Relaxed crystal structures

K2HgGeTe4 (I-42m), relaxed in r2SCAN+rVV10:
{"group": "I-42m", "cell": {"a": 8.504, "c": 7.238}, "sites": [["K", "4c", 0, 0.5, 0], ["Hg", "2a", 0, 0, 0], ["Ge", "2b", 0, 0, 0.5], ["Te", "8i", 0.1714, 0.1714, 0.2768]]}
